Relaxed crystal structures

LuZrNi2H6 (Amm2), relaxed in r2SCAN:
{"group": "Amm2", "cell": {"a": 4.398, "b": 3.49, "c": 10.685}, "sites": [["Lu", "2a", 0, 0, 0], ["Zr", "2b", 0.5, 0, 0.2754], ["Ni", "2a", 0, 0, 0.7124], ["Ni", "2b", 0.5, 0, 0.5665], ["H", "2a", 0, 0, 0.2129], ["H", "2b", 0.5, 0, 0.0733], ["H", "4c", 0.2638, 0, 0.4476], ["H", "4c", 0.2602, 0, 0.8202]]}

ZrCo2NiB2 (Cmmm), relaxed in r2SCAN:
{"group": "Cmmm", "cell": {"a": 4.86, "b": 8.285, "c": 3.05}, "sites": [["Zr", "2a", 0, 0, 0], ["Ni", "2c", 0.5, 0, 0.5], ["Co", "4f", 0.25, 0.25, 0.5], ["B", "4i", 0, 0.3288, 0]]}

ZrNb2Ni2B4 (Immm), relaxed in r2SCAN:
{"group": "Immm", "cell": {"a": 3.375, "b": 18.656, "c": 3.1}, "sites": [["Zr", "2a", 0, 0, 0], ["Nb", "4h", 0, 0.1442, 0.5], ["Ni", "4h", 0, 0.2818, 0.5], ["B", "4h", 0, 0.3994, 0.5], ["B", "4g", 0, 0.4485, 0]]}

ZrNb2NiB4 (Pmmm), relaxed in r2SCAN:
{"group": "Pmmm", "cell": {"a": 3.429, "b": 8.179, "c": 3.108}, "sites": [["Zr", "1a", 0, 0, 0], ["Nb", "2n", 0, 0.3215, 0.5], ["Ni", "1f", 0.5, 0.5, 0], ["B", "2o", 0.5, 0.2324, 0], ["B", "2p", 0.5, 0.1166, 0.5]]}

Zr2NiRh5B (I4mm), relaxed in r2SCAN:
{"group": "I4mm", "cell": {"a": 5.658, "c": 7.854}, "sites": [["Zr", "4b", 0, 0.5, 0.25], ["B", "2a", 0, 0, 0.0092], ["Ni", "2a", 0, 0, 0.2591], ["Rh", "2a", 0, 0, 0.7438], ["Rh", "8c", 0.2572, 0.2572, -0.0016]]}

Zr2NiRh5B2 (I4/mmm), relaxed in r2SCAN:
{"group": "I4/mmm", "cell": {"a": 5.807, "c": 8.064}, "sites": [["Zr", "4c", 0, 0.5, 0], ["Ni", "2a", 0, 0, 0], ["Rh", "2b", 0, 0, 0.5], ["Rh", "8f", 0.25, 0.25, 0.25], ["B", "4e", 0, 0, 0.24]]}

ZrMo2Ni2B4 (Immm), relaxed in r2SCAN:
{"group": "Immm", "cell": {"a": 3.281, "b": 18.442, "c": 3.077}, "sites": [["Zr", "2a", 0, 0, 0], ["Mo", "4h", 0, 0.1431, 0.5], ["Ni", "4h", 0, 0.2803, 0.5], ["B", "4h", 0, 0.3968, 0.5], ["B", "4g", 0, 0.4453, 0]]}

ZrNiRu2B2 (Cmmm), relaxed in r2SCAN:
{"group": "Cmmm", "cell": {"a": 5.501, "b": 8.649, "c": 2.986}, "sites": [["Zr", "2a", 0, 0, 0], ["Ni", "2c", 0.5, 0, 0.5], ["Ru", "4f", 0.25, 0.25, 0.5], ["B", "4i", 0, 0.3351, 0]]}

ZrReNi2B2 (Cmmm), relaxed in r2SCAN:
{"group": "Cmmm", "cell": {"a": 4.813, "b": 9.139, "c": 3.1}, "sites": [["Zr", "2a", 0, 0, 0], ["Re", "2c", 0.5, 0, 0.5], ["Ni", "4f", 0.25, 0.25, 0.5], ["B", "4i", 0, 0.3276, 0]]}

ZrRu3B2 (P6/mmm), relaxed in r2SCAN:
{"group": "P6/mmm", "cell": {"a": 5.417, "c": 2.967}, "sites": [["Zr", "1a", 0, 0, 0], ["Ru", "3g", 0.5, 0, 0.5], ["B", "2c", "1/3", "2/3", 0]]}
